Relaxed structures from a DFT study of these cases:
- an O vacancy with added 2 F near the interface of amorphous Al2O3 on amorphous SiO2
- an O vacancy near the interface of amorphous Al2O3 on amorphous SiO2

They can include metastable forms and reference structures, such as a clean host or a free molecule. Learned potentials proposed many of the starting structures, and made any amorphous part.

A periodic cell (Al52F2O147Si35, charge +2), relaxed in r2SCAN:
236
Lattice="11 0 0 0 11 0 0 0 24.3453" pbc="T T T"
Al 2.402 8.377 0.037
Al 5.343 0.998 0.125
Al 2.488 2.906 0.136
O 2.87 6.339 0.186
Si 7.114 7.407 0.241
O 1.04 1.939 0.373
Si 8.881 5.14 0.402
O 4.202 8.692 0.353
O 4.059 2.155 0.509
Al 5.986 4.806 0.574
O 2.386 10.272 0.593
Al 0.894 0.196 0.755
Al 10.51 2.794 0.832
O 7.638 4.339 1.143
O 9.427 1.531 1.184
O 6.055 6.534 1.176
Al 9.839 7.762 1.216
O 8.08 8.297 1.247
O 9.548 6.031 1.625
Al 3.842 9.995 1.606
O 5.134 0.193 1.738
O 1.86 7.974 1.688
O 2.618 3.699 1.777
Al 2.379 6.293 1.924
O 5.422 4.099 2.073
Al 4.156 2.938 2.177
O 10.896 3.535 2.396
O 0.62 10.843 2.502
Al 8.495 1.254 2.576
O 10.514 8.514 2.594
Al 7.401 9.084 2.823
O 7.484 10.828 2.791
O 1.164 5.524 2.945
Al 5.419 6.77 2.91
Al 1.263 9.168 2.868
Al 7.101 4.099 2.986
Al 10.316 5.15 2.97
O 5.79 8.456 2.959
O 7.082 2.268 3.116
Al 1.499 3.669 3.207
O 3.674 6.414 3.187
O 3.066 9.853 3.177
Al 5.915 0.857 3.264
O 4.401 1.988 3.637
O 8.74 4.416 3.676
Al 0.313 0.84 3.918
O 1.629 1.987 3.914
O 6.349 5.598 3.934
O 9.598 1.348 3.969
O 8.384 8.384 4.087
O 10.147 6.264 4.322
Al 10.19 8.006 4.327
O 2.735 4.06 4.46
O 0.972 8.535 4.515
Al 3.857 10.27 4.683
O 5.541 10.829 4.692
Al 3.021 5.748 4.788
Al 3.146 2.322 4.998
Al 9.404 2.353 5.412
O 10.85 3.342 5.396
Al 9.117 5.18 5.352
O 0.237 10.879 5.462
O 2.987 0.521 5.601
O 3.556 8.794 5.625
O 4.39 5.7 5.842
Al 6.207 5.931 5.765
Al 7.872 8.208 5.791
O 8.364 3.633 6.044
O 7.994 6.381 6.013
Al 1.868 8.321 5.975
O 1.984 6.576 6.133
O 6.096 7.724 6.141
O 7.977 10.03 6.127
Al 6.5 0.022 6.228
O 9.834 8.34 6.195
Al 9.701 10.403 6.448
Al 1.591 0.146 6.593
O 6.569 1.66 6.633
O 9.49 1.219 6.741
O 3.509 2.94 6.707
O 10.302 5.484 6.711
Al 4.736 8.522 6.893
Al 10.998 3.933 7.021
O 6.087 4.585 7.024
Al 7.111 3.172 7.171
Al 4.325 4.526 7.287
O 5.629 9.979 7.285
O 1.67 9.506 7.351
Al 9.821 6.916 7.619
O 1.236 1.469 7.68
O 1.56 4.218 7.712
Al 1.84 5.944 7.855
O 10.109 10.485 8.22
Al 10.488 1.354 8.311
Al 2.507 2.76 8.313
O 10.106 3.145 8.349
O 3.54 5.866 8.358
O 0.458 6.959 8.459
O 3.994 8.738 8.515
O 8.768 8.119 8.552
O 8.724 5.7 8.74
O 7.35 3.326 8.966
O 4.234 3.6 8.991
Al 2.439 9.394 9.004
Al 5.682 9.585 9.026
Al 8.897 9.722 9.183
Al 8.976 4.058 9.364
Al 7.711 6.979 9.39
O 7.308 10.302 9.447
O 6.182 7.879 9.594
O 5.078 0.158 9.687
Al 5.819 3.655 9.848
O 2.521 10.91 9.866
O 1.902 2.633 9.996
O 10.755 1.155 10.116
Al 3.702 5.331 10.167
O 1.731 5.435 10.155
Al 0.664 6.894 10.242
O 1.888 8.219 10.288
O 5.598 5.29 10.413
Al 6.624 0.677 10.515
O 8.257 1.278 10.726
O 9.755 4.167 10.928
F 9.508 10.035 10.867
Al 1.532 1.086 10.952
O 5.932 2.448 11.138
O 7.757 6.75 11.124
O 3.972 6.867 11.142
O 10.267 7.399 11.098
Al 4.029 10.891 11.079
Si 9.646 0.692 11.201
Al 5.83 6.973 11.222
Al 1.503 3.894 11.27
Si 2.926 8.029 11.605
O 3.298 4.154 11.684
O 3.751 9.342 11.785
F 0.857 10.736 11.818
O 5.818 10.955 11.949
O 3.154 1.046 12.072
Si 9.032 7.157 12.101
O 0.889 2.405 12.255
O 7.623 4.012 12.333
Si 9.191 4.383 12.443
O 0.899 5.085 12.484
Si 6.437 3.007 12.639
O 9.82 0.926 12.761
O 1.989 7.462 12.778
O 6.008 7.792 12.775
O 9.282 5.876 13.028
O 8.551 8.376 13.039
O 5.297 3.914 13.341
Si 3.69 4.047 13.284
Si 10.736 2.119 13.396
Si 6.088 0.288 13.516
O 6.871 1.723 13.522
Si 1.638 6.057 13.541
O 9.853 3.441 13.552
Si 3.246 1.139 13.71
Si 7.077 8.461 13.778
O 3.093 2.727 14.022
O 3.038 5.344 14.015
O 6.871 10.047 14.138
O 4.663 0.554 14.213
O 2.149 0.242 14.461
O 0.634 6.412 14.726
O 0.11 1.707 14.892
O 7.094 7.732 15.221
Si 1.068 0.619 15.601
O 0.275 10.336 16.129
Si 10.968 6.518 16.181
O 9.799 5.419 16.425
O 10.316 7.982 16.426
O 1.812 1.302 16.837
Si 6.886 7.846 16.816
O 1.151 6.286 17.241
O 5.407 7.315 17.206
Si 10.694 9.326 17.243
O 7.115 9.416 17.277
O 7.796 6.72 17.541
O 8.159 1.185 17.593
O 1.729 3.752 17.656
Si 8.837 5.507 17.735
O 8.185 4.01 17.943
O 3.22 8.343 17.917
O 9.461 9.983 18.036
Si 1.875 2.231 18.13
Si 7.976 10.585 18.059
Si 1.882 5.252 18.222
O 3.437 5.706 18.238
Si 4.236 7.126 18.273
O 0.715 8.953 18.426
Si 8.009 2.517 18.575
O 3.305 2.002 18.862
O 9.744 6.046 18.977
Si 2.203 8.992 18.987
O 0.748 1.758 19.227
O 6.526 2.272 19.223
O 2.592 10.514 19.266
O 7.294 10.752 19.535
O 1.141 5.262 19.677
O 9.055 2.435 19.842
O 4.733 7.265 19.83
Si 3.329 0.777 19.923
Si 6.332 0.925 20.13
O 4.832 0.372 20.214
Si 10.696 5.742 20.251
O 2.34 8.103 20.338
Si 0.811 1.398 20.819
Si 3.676 7.51 21.043
O 9.776 4.696 21.067
O 2.393 1.22 21.202
Si 9.579 3.131 21.219
O 10.976 0.1 21.292
O 10.987 6.849 21.36
O 6.627 1.327 21.643
O 0.052 2.575 21.629
O 3.368 6.186 21.906
O 4.295 8.618 22.046
O 9.909 8.982 22.123
O 8.527 2.864 22.418
Si 10.104 10.523 22.544
Si 0.008 7.871 22.591
O 8.685 0.256 22.738
Si 7.7 1.527 22.815
O 1.51 8.364 22.922
O 2.464 4.068 23.248
Si 3.418 5.355 23.286
Si 5.055 9.144 23.336
O 5.127 10.717 23.364
O 6.471 8.363 23.498
O 4.943 4.891 23.596
O 7.987 6.217 23.873
O 10.467 7.364 24.029
O 10.821 10.506 23.977
O 6.866 1.747 24.178
O 9.989 4.154 24.209

A periodic cell (Al52F2O147Si35), relaxed in r2SCAN:
236
Lattice="11 0 0 0 11 0 0 0 24.3453" pbc="T T T"
Al 2.39 8.424 0.032
Al 5.356 1.003 0.128
Al 2.497 2.916 0.127
O 2.88 6.353 0.192
O 1.041 1.961 0.347
Si 7.115 7.429 0.274
Si 8.894 5.165 0.404
O 4.194 8.714 0.363
O 4.066 2.155 0.492
Al 5.993 4.824 0.572
O 2.388 10.307 0.576
Al 0.88 0.221 0.729
Al 10.511 2.812 0.834
O 7.646 4.354 1.122
O 9.444 1.532 1.172
O 6.046 6.546 1.182
Al 9.835 7.776 1.23
O 8.073 8.301 1.296
O 9.547 6.047 1.636
Al 3.832 10.03 1.606
O 5.144 0.201 1.737
O 1.84 8.008 1.672
O 2.641 3.706 1.753
Al 2.378 6.332 1.925
O 5.438 4.09 2.051
Al 4.168 2.939 2.165
O 10.92 3.539 2.391
O 0.623 10.867 2.476
Al 8.511 1.251 2.562
O 10.475 8.56 2.602
O 7.498 10.825 2.798
O 1.179 5.542 2.928
Al 5.419 6.773 2.924
Al 7.413 9.081 2.911
Al 1.246 9.195 2.858
Al 7.126 4.098 2.979
Al 10.322 5.152 2.972
O 5.799 8.455 2.988
O 7.095 2.263 3.096
Al 1.522 3.694 3.179
O 3.67 6.445 3.183
O 3.069 9.885 3.174
Al 5.933 0.859 3.265
O 4.428 2.002 3.628
O 8.76 4.375 3.656
Al 0.345 0.883 3.887
O 1.679 1.999 3.861
O 6.343 5.583 3.911
O 9.613 1.331 3.961
O 8.369 8.435 4.221
O 10.153 6.27 4.31
Al 10.179 8.004 4.332
O 2.753 4.084 4.429
O 0.986 8.522 4.464
Al 3.871 10.262 4.694
O 5.561 10.837 4.693
Al 3.005 5.773 4.787
Al 3.163 2.346 4.972
Al 9.115 5.165 5.304
Al 9.435 2.352 5.397
O 10.896 3.297 5.395
O 0.301 10.904 5.421
O 3.018 0.541 5.594
O 3.487 8.777 5.598
Al 6.212 5.922 5.737
O 4.383 5.718 5.831
O 8.375 3.608 6.025
O 7.992 6.343 5.964
Al 7.866 8.191 5.987
Al 1.783 8.329 5.974
O 1.961 6.588 6.148
O 6.062 7.694 6.145
O 10.002 8.395 6.162
Al 6.472 0.021 6.277
O 8 10.07 6.259
Al 9.78 10.419 6.389
Al 1.626 0.172 6.58
O 9.561 1.224 6.736
O 6.555 1.65 6.709
O 3.509 2.958 6.671
O 10.268 5.445 6.705
Al 4.65 8.435 6.855
Al 10.989 3.912 7.008
O 6.091 4.569 6.989
Al 7.134 3.172 7.163
O 5.47 9.95 7.195
Al 4.332 4.533 7.258
O 1.638 9.539 7.35
Al 9.788 6.902 7.533
O 1.259 1.447 7.721
O 1.544 4.232 7.682
Al 1.824 5.947 7.872
O 8.326 8.092 7.905
Al 2.521 2.805 8.25
O 10.054 10.453 8.219
O 3.536 5.842 8.349
Al 10.491 1.325 8.355
O 10.12 3.14 8.383
O 0.42 7.004 8.438
O 3.9 8.695 8.501
Al 8.57 9.702 8.694
O 8.86 5.896 8.862
O 7.424 3.418 8.959
O 4.266 3.564 8.952
Al 2.345 9.37 9.02
Al 5.533 9.586 8.952
O 7.124 10.52 9.078
Al 9.036 4.184 9.352
Al 7.818 7.237 9.475
O 4.923 0.059 9.736
O 6.171 7.977 9.676
Al 5.848 3.653 9.806
O 1.901 2.732 9.935
O 2.342 10.831 10.004
Al 3.689 5.321 10.143
O 1.699 5.456 10.14
F 8.683 8.728 10.132
O 10.797 1.071 10.206
Al 0.617 6.878 10.226
O 1.841 8.195 10.32
O 5.551 5.251 10.428
Al 6.58 0.556 10.488
Al 1.576 1.256 10.831
O 8.291 0.697 10.95
O 9.815 4.156 10.928
O 6.003 2.339 11.028
O 3.958 6.863 11.119
Al 3.943 10.78 11.15
O 7.714 6.633 11.153
Al 5.83 6.937 11.217
Si 9.785 0.366 11.321
Al 1.455 3.972 11.259
O 10.304 7.163 11.252
F 10.34 9.885 11.284
Si 2.877 7.959 11.636
O 3.272 4.145 11.659
O 3.606 9.303 11.945
O 5.732 10.876 11.94
O 3.058 0.991 12.077
Si 8.986 7.04 12.149
O 0.928 2.385 12.212
O 7.63 3.893 12.205
Si 9.181 4.307 12.423
Si 6.445 2.909 12.555
O 0.881 4.947 12.617
O 10.115 0.758 12.842
O 1.954 7.363 12.794
O 5.969 7.723 12.801
O 9.171 5.758 13.108
O 8.527 8.276 13.081
O 5.298 3.816 13.24
Si 3.691 4.017 13.245
Si 10.81 2.105 13.396
Si 6.054 0.213 13.492
O 6.851 1.641 13.47
O 9.766 3.295 13.503
Si 1.631 5.968 13.579
Si 3.217 1.113 13.714
Si 7.045 8.388 13.789
O 3.101 2.7 14.007
O 3.084 5.307 14.018
O 6.842 9.987 14.126
O 4.631 0.509 14.196
O 2.102 0.221 14.453
O 0.693 6.373 14.805
O 0.22 1.846 14.927
O 7.061 7.706 15.257
Si 1.074 0.67 15.626
Si 10.987 6.534 16.226
O 0.205 10.438 16.154
O 10.362 8.019 16.42
O 9.8 5.453 16.464
O 1.899 1.295 16.843
Si 6.868 7.84 16.851
O 5.398 7.281 17.236
O 1.132 6.306 17.333
O 7.078 9.422 17.298
Si 10.682 9.368 17.251
O 8.158 1.189 17.608
O 7.801 6.742 17.587
O 1.731 3.753 17.663
Si 8.844 5.531 17.779
O 3.209 8.331 17.91
O 8.201 4.022 17.974
Si 1.9 2.232 18.139
O 9.43 9.966 18.056
Si 7.954 10.588 18.076
Si 1.864 5.241 18.276
O 3.42 5.697 18.297
Si 4.22 7.119 18.296
O 0.726 9.027 18.42
Si 8.015 2.522 18.598
O 3.319 2.03 18.896
O 9.757 6.073 19.013
Si 2.214 9.01 18.98
O 0.761 1.727 19.202
O 6.524 2.289 19.23
O 2.651 10.521 19.245
O 7.279 10.767 19.553
O 1.112 5.197 19.723
O 4.722 7.288 19.846
Si 3.34 0.787 19.94
O 9.057 2.419 19.863
Si 6.339 0.957 20.158
O 4.84 0.403 20.254
Si 10.676 5.72 20.3
O 2.333 8.125 20.335
Si 0.799 1.397 20.807
O 9.711 4.694 21.088
Si 3.661 7.532 21.057
O 2.378 1.201 21.204
Si 9.59 3.122 21.239
O 10.938 0.12 21.263
O 0.013 6.806 21.411
O 0.097 2.62 21.586
O 6.643 1.36 21.662
O 3.362 6.202 21.908
O 4.3 8.629 22.058
O 9.93 8.964 22.095
O 8.599 2.805 22.47
Si 10.097 10.502 22.52
Si 0.02 7.874 22.608
O 8.654 0.188 22.734
Si 7.723 1.497 22.837
O 1.529 8.367 22.909
O 2.485 4.079 23.238
Si 3.424 5.375 23.293
Si 5.056 9.158 23.352
O 5.122 10.73 23.361
O 6.473 8.385 23.526
O 4.957 4.92 23.585
O 7.995 6.254 23.887
O 10.841 10.516 23.936
O 10.488 7.39 24.057
O 6.888 1.726 24.197
O 10.009 4.188 24.216

A periodic cell (Al52F2O147Si35), relaxed in r2SCAN:
236
Lattice="11 0 0 0 11 0 0 0 24.3453" pbc="T T T"
Al 5.342 0.985 0.144
Al 2.399 8.374 0.056
Al 2.501 2.907 0.155
O 2.874 6.323 0.213
Si 7.129 7.406 0.243
O 1.058 1.932 0.366
Si 8.9 5.14 0.41
O 4.207 8.666 0.353
O 4.077 2.161 0.524
Al 5.996 4.811 0.586
O 2.412 10.261 0.597
Al 0.916 0.186 0.743
Al 10.521 2.792 0.823
O 9.42 1.533 1.123
O 7.648 4.332 1.134
O 6.072 6.535 1.179
Al 9.848 7.745 1.249
O 8.091 8.301 1.243
Al 3.858 9.957 1.628
O 5.128 0.173 1.746
O 9.535 6.019 1.654
O 1.873 7.973 1.71
O 2.629 3.711 1.778
Al 2.384 6.285 1.955
O 5.433 4.112 2.084
Al 4.163 2.957 2.195
O 10.921 3.527 2.376
Al 8.493 1.254 2.516
O 0.637 10.836 2.488
O 10.519 8.524 2.612
Al 7.393 9.086 2.819
O 7.483 10.828 2.767
Al 5.431 6.767 2.922
O 5.771 8.469 2.922
Al 1.264 9.16 2.895
Al 7.127 4.098 2.995
Al 10.321 5.124 2.994
O 1.173 5.525 2.97
O 7.08 2.259 3.093
Al 1.499 3.675 3.219
O 3.688 6.417 3.203
O 3.066 9.843 3.191
Al 5.918 0.852 3.261
O 4.418 1.987 3.635
O 8.77 4.315 3.691
Al 0.324 0.857 3.887
O 9.616 1.367 3.891
O 1.656 1.981 3.893
O 6.393 5.613 3.928
O 8.361 8.373 4.072
O 10.114 6.274 4.295
Al 10.182 8 4.341
O 2.765 4.058 4.437
O 0.984 8.52 4.539
Al 3.848 10.271 4.694
O 5.53 10.833 4.695
Al 3.026 5.742 4.818
Al 3.159 2.33 4.99
Al 9.399 2.489 5.25
O 10.88 3.42 5.311
Al 9.1 5.216 5.332
O 0.236 10.892 5.425
O 2.985 0.528 5.602
O 3.557 8.815 5.66
O 4.427 5.667 5.82
Al 6.222 5.945 5.772
Al 7.878 8.247 5.795
O 8.347 3.679 6.032
O 7.993 6.414 6.03
Al 1.868 8.295 6.014
O 7.972 10.099 6.009
O 6.087 7.745 6.121
Al 6.497 0.054 6.223
O 2.023 6.561 6.176
O 9.809 8.356 6.165
Al 9.644 10.556 6.369
Al 1.576 0.143 6.569
O 9.526 1.364 6.6
O 6.537 1.679 6.657
O 3.536 2.944 6.679
O 10.258 5.48 6.696
Al 4.752 8.554 6.915
Al 10.989 3.957 6.966
O 6.121 4.612 7.066
Al 7.133 3.179 7.168
Al 4.355 4.528 7.276
O 5.725 9.965 7.314
O 1.667 9.529 7.361
O 1.554 4.221 7.649
Al 9.785 6.923 7.551
O 1.248 1.459 7.68
Al 1.849 5.914 7.974
O 9.952 10.653 8.127
Al 10.477 1.383 8.247
Al 2.516 2.804 8.232
O 10.139 3.148 8.361
O 3.588 5.848 8.36
O 0.435 6.951 8.361
O 8.658 8.102 8.436
O 4.011 8.794 8.525
O 8.729 5.691 8.776
O 7.383 3.29 8.975
O 4.255 3.559 8.965
Al 2.441 9.431 9.011
Al 5.806 9.562 9.047
Al 9.136 9.595 9.245
Al 8.996 4.058 9.364
Al 7.713 6.967 9.394
O 7.457 10.254 9.522
O 6.184 7.854 9.632
F 10.782 8.927 9.624
O 5.137 0.088 9.717
Al 5.825 3.626 9.822
O 1.864 2.779 9.914
O 2.471 10.924 9.952
Al 3.714 5.359 10.149
O 1.69 5.577 10.086
Al 0.559 7.193 10.126
O 10.833 0.999 10.187
O 2.006 8.232 10.298
O 5.617 5.26 10.414
Al 6.695 0.617 10.537
Al 1.62 1.294 10.823
O 8.282 1.337 10.907
O 9.792 4.127 10.931
O 5.895 2.392 11.108
O 7.789 6.756 11.145
F 9.384 10.048 11.093
Al 4.054 10.843 11.095
Al 1.427 4.075 11.193
O 4.026 6.85 11.181
Si 9.655 0.66 11.265
Al 5.868 6.939 11.253
O 10.339 7.213 11.329
O 3.252 4.193 11.642
Si 2.969 7.993 11.638
O 3.729 9.343 11.88
O 5.828 10.931 11.97
O 3.103 1.006 12.055
O 0.931 2.405 12.193
O 7.586 3.96 12.232
Si 9.03 7.056 12.207
Si 9.156 4.295 12.423
Si 6.4 2.972 12.593
O 0.869 5.004 12.586
O 10.155 0.72 12.778
O 2.016 7.437 12.8
O 6.023 7.76 12.812
O 9.171 5.741 13.122
Si 3.654 4.054 13.237
O 8.572 8.281 13.156
O 5.264 3.894 13.281
Si 10.828 2.094 13.375
Si 6.082 0.265 13.532
O 6.835 1.718 13.531
O 9.739 3.245 13.473
Si 1.616 6.032 13.546
Si 3.232 1.129 13.693
Si 7.076 8.427 13.825
O 3.086 2.714 13.982
O 3.04 5.332 14.019
O 4.636 0.523 14.203
O 6.88 10.032 14.157
O 2.11 0.227 14.417
O 0.656 6.435 14.763
O 0.204 1.808 14.906
O 7.053 7.731 15.283
Si 1.087 0.65 15.606
O 0.232 10.409 16.137
Si 10.976 6.537 16.205
O 10.346 8.014 16.438
O 9.789 5.456 16.452
O 1.902 1.285 16.822
Si 6.863 7.843 16.878
O 1.134 6.277 17.291
O 5.396 7.272 17.251
O 7.072 9.422 17.329
Si 10.685 9.366 17.251
O 8.141 1.196 17.608
O 7.802 6.742 17.601
O 1.703 3.726 17.665
Si 8.846 5.53 17.779
O 3.189 8.291 17.908
O 8.202 4.023 17.977
O 9.438 9.992 18.04
Si 1.89 2.205 18.133
Si 7.954 10.597 18.086
Si 1.854 5.221 18.256
O 3.415 5.662 18.274
Si 4.208 7.088 18.296
O 0.721 9.025 18.427
Si 8.011 2.525 18.604
O 3.31 2.011 18.889
O 9.763 6.065 19.012
Si 2.211 8.989 18.981
O 0.756 1.677 19.191
O 6.526 2.296 19.249
O 2.679 10.493 19.228
O 7.294 10.776 19.568
O 1.115 5.202 19.71
O 4.7 7.249 19.848
Si 3.343 0.768 19.933
O 9.06 2.41 19.86
Si 6.346 0.959 20.174
O 4.846 0.407 20.259
Si 10.679 5.709 20.301
O 2.322 8.111 20.341
Si 0.794 1.364 20.801
O 9.717 4.676 21.084
Si 3.649 7.515 21.064
O 2.373 1.166 21.194
Si 9.596 3.104 21.24
O 10.927 0.097 21.273
O 0.015 6.788 21.422
O 0.105 2.601 21.571
O 6.65 1.346 21.681
O 3.357 6.191 21.929
O 4.3 8.626 22.04
O 9.935 8.938 22.13
O 8.614 2.777 22.476
Si 10.101 10.481 22.544
Si 0.03 7.845 22.629
O 8.653 0.16 22.761
Si 7.73 1.476 22.859
O 1.54 8.336 22.928
O 2.489 4.055 23.251
Si 3.423 5.355 23.308
Si 5.055 9.135 23.342
O 5.124 10.708 23.375
O 6.472 8.352 23.495
O 4.957 4.903 23.601
O 8.008 6.221 23.876
O 10.861 10.503 23.95
O 10.509 7.351 24.079
O 6.879 1.706 24.211
O 10.018 4.174 24.211

A periodic cell (Al52F2O147Si35), relaxed in r2SCAN:
236
Lattice="11 0 0 0 11 0 0 0 24.3453" pbc="T T T"
Al 5.358 0.983 0.139
Al 2.392 8.377 0.056
Al 2.502 2.896 0.165
O 2.871 6.317 0.206
Si 7.133 7.397 0.261
O 1.055 1.927 0.39
Si 8.905 5.128 0.42
O 4.201 8.669 0.358
O 4.075 2.142 0.528
Al 5.997 4.796 0.589
O 2.404 10.261 0.619
Al 0.905 0.185 0.776
Al 10.52 2.781 0.858
O 7.651 4.332 1.148
O 9.435 1.516 1.19
O 6.064 6.525 1.179
Al 9.862 7.74 1.245
O 8.098 8.282 1.271
O 9.57 6.011 1.648
Al 3.86 9.967 1.632
O 5.149 0.169 1.748
O 1.858 7.96 1.703
O 2.631 3.684 1.798
Al 2.38 6.277 1.949
O 5.436 4.083 2.08
Al 4.168 2.929 2.203
O 10.924 3.526 2.405
O 0.64 10.823 2.523
Al 8.51 1.25 2.585
O 10.521 8.507 2.623
Al 7.413 9.075 2.847
O 7.497 10.819 2.803
Al 5.42 6.758 2.918
Al 1.271 9.145 2.9
Al 7.132 4.095 3.006
Al 10.319 5.123 3.014
O 1.195 5.514 3.001
O 5.796 8.449 2.952
O 7.085 2.253 3.119
Al 1.505 3.652 3.239
O 3.679 6.41 3.192
O 3.086 9.818 3.203
Al 5.926 0.839 3.28
O 4.416 1.965 3.651
O 8.76 4.358 3.698
Al 0.328 0.823 3.938
O 1.647 1.961 3.935
O 6.371 5.601 3.912
O 9.62 1.344 3.974
O 8.39 8.402 4.121
O 10.148 6.263 4.329
Al 10.198 7.987 4.362
O 2.754 4.032 4.473
O 0.99 8.511 4.544
Al 3.869 10.228 4.719
O 5.55 10.803 4.706
Al 2.987 5.734 4.801
Al 3.164 2.302 5.02
Al 9.424 2.406 5.382
O 10.86 3.405 5.368
Al 9.128 5.194 5.365
O 0.248 10.855 5.476
O 2.998 0.487 5.621
Al 6.208 5.928 5.744
O 3.552 8.77 5.681
O 4.404 5.671 5.781
Al 7.878 8.199 5.826
O 7.976 6.379 5.987
Al 1.861 8.28 6.022
O 8.371 3.644 6.062
O 1.983 6.551 6.2
O 6.089 7.714 6.182
O 9.844 8.346 6.228
O 7.977 10.029 6.163
Al 6.492 0.006 6.254
Al 9.7 10.423 6.458
Al 1.601 0.109 6.613
O 9.521 1.253 6.712
O 6.573 1.638 6.658
O 3.574 2.903 6.715
O 10.289 5.526 6.746
Al 0.031 3.997 6.989
O 6.099 4.583 7.005
Al 4.72 8.479 6.963
Al 7.11 3.164 7.151
Al 4.339 4.541 7.244
O 5.62 9.958 7.307
O 1.645 9.476 7.395
O 1.617 4.214 7.632
O 1.251 1.462 7.661
Al 9.871 6.934 7.696
Al 1.888 5.919 8.002
O 10.09 10.531 8.237
Al 10.501 1.399 8.277
Al 2.522 2.76 8.257
O 10.147 3.195 8.337
O 3.664 5.942 8.285
O 0.46 6.929 8.585
O 8.767 8.15 8.571
O 3.97 8.779 8.578
O 8.695 5.732 8.75
O 7.368 3.332 8.948
O 4.267 3.666 9
Al 2.389 9.361 9.07
Al 5.659 9.62 9.053
Al 8.899 9.749 9.213
Al 8.981 4.089 9.329
Al 7.688 7.012 9.38
O 7.299 10.3 9.492
O 6.158 7.903 9.594
O 5.089 0.242 9.664
Al 5.856 3.686 9.832
O 1.944 2.649 9.949
O 1.875 5.395 9.919
O 2.481 10.909 9.876
O 10.773 1.23 10.093
Al 3.795 5.36 10.066
O 5.669 5.325 10.404
Al 0.701 6.759 10.43
O 1.891 8.169 10.395
Al 6.636 0.717 10.504
O 8.267 1.333 10.664
Al 1.533 1.142 10.912
O 9.703 4.231 10.925
F 9.524 10.125 10.893
Al 4.006 10.943 11.015
Al 1.578 3.982 11.149
O 7.755 6.828 11.122
O 10.26 7.506 11.087
Si 9.66 0.79 11.179
O 5.957 2.511 11.156
O 3.994 6.844 11.169
Al 5.847 7.007 11.235
Si 3.007 8.058 11.64
O 3.311 4.172 11.664
O 3.864 9.363 11.672
O 5.844 0.01 11.94
F 0.797 10.898 11.882
O 3.145 1.062 12.059
O 0.963 5.528 12.109
Si 9.031 7.251 12.08
O 0.926 2.583 12.218
O 7.63 4.05 12.444
Si 9.181 4.47 12.451
O 9.787 1.142 12.722
Si 6.419 3.055 12.668
O 6.003 7.809 12.8
O 9.273 5.97 13.01
O 2.199 7.648 12.972
O 8.543 8.455 13.037
Si 3.653 4.043 13.261
Si 10.779 2.267 13.358
O 5.265 3.966 13.352
Si 6.08 0.314 13.509
Si 1.633 6.195 13.453
O 6.827 1.768 13.562
O 9.969 3.627 13.562
Si 3.24 1.128 13.696
Si 7.072 8.497 13.783
O 3.107 2.712 14.02
O 2.891 5.287 13.97
O 4.644 0.525 14.201
O 6.862 10.081 14.152
O 2.14 0.24 14.455
O 0.564 6.415 14.62
O 0.151 1.781 14.836
O 7.106 7.76 15.224
Si 1.048 0.657 15.568
Si 10.963 6.532 16.108
O 0.218 10.394 16.093
O 9.792 5.447 16.399
O 10.344 8.007 16.377
O 1.785 1.317 16.823
Si 6.891 7.864 16.82
O 1.172 6.28 17.139
O 5.415 7.324 17.207
Si 10.698 9.348 17.21
O 7.11 9.438 17.275
O 7.805 6.739 17.538
O 8.183 1.2 17.587
O 1.718 3.762 17.644
Si 8.856 5.537 17.731
O 3.241 8.372 17.921
O 8.221 4.028 17.95
O 9.465 9.976 18.026
Si 1.865 2.24 18.12
Si 7.987 10.599 18.052
Si 1.874 5.276 18.175
O 3.431 5.723 18.196
Si 4.238 7.138 18.267
O 0.741 8.979 18.375
Si 8.034 2.529 18.579
O 3.307 2.011 18.826
O 9.771 6.098 18.954
Si 2.213 9.011 18.984
O 0.756 1.767 19.228
O 6.546 2.291 19.217
O 2.594 10.531 19.278
O 7.306 10.768 19.525
O 1.142 5.314 19.632
O 9.075 2.423 19.841
O 4.718 7.243 19.831
Si 3.339 0.803 19.908
Si 6.351 0.946 20.127
O 4.845 0.401 20.182
Si 10.697 5.766 20.243
O 2.342 8.115 20.332
Si 0.824 1.413 20.828
O 9.772 4.7 21.021
Si 3.666 7.504 21.05
O 2.419 1.268 21.187
Si 9.587 3.139 21.218
O 0.036 0.093 21.3
O 10.997 6.842 21.379
O 6.641 1.304 21.645
O 0.063 2.593 21.625
O 3.363 6.181 21.919
O 4.322 8.602 22.042
O 9.931 8.984 22.132
O 8.525 2.881 22.408
Si 10.143 10.522 22.547
Si 0.019 7.873 22.613
O 8.732 0.281 22.72
Si 7.721 1.53 22.808
O 1.535 8.346 22.925
O 2.49 4.047 23.262
Si 3.426 5.348 23.304
Si 5.06 9.127 23.349
O 5.124 10.7 23.378
O 6.482 8.356 23.52
O 4.959 4.897 23.602
O 8.013 6.214 23.891
O 10.857 10.502 23.979
O 10.494 7.362 24.057
O 6.876 1.731 24.168
O 10.007 4.141 24.223
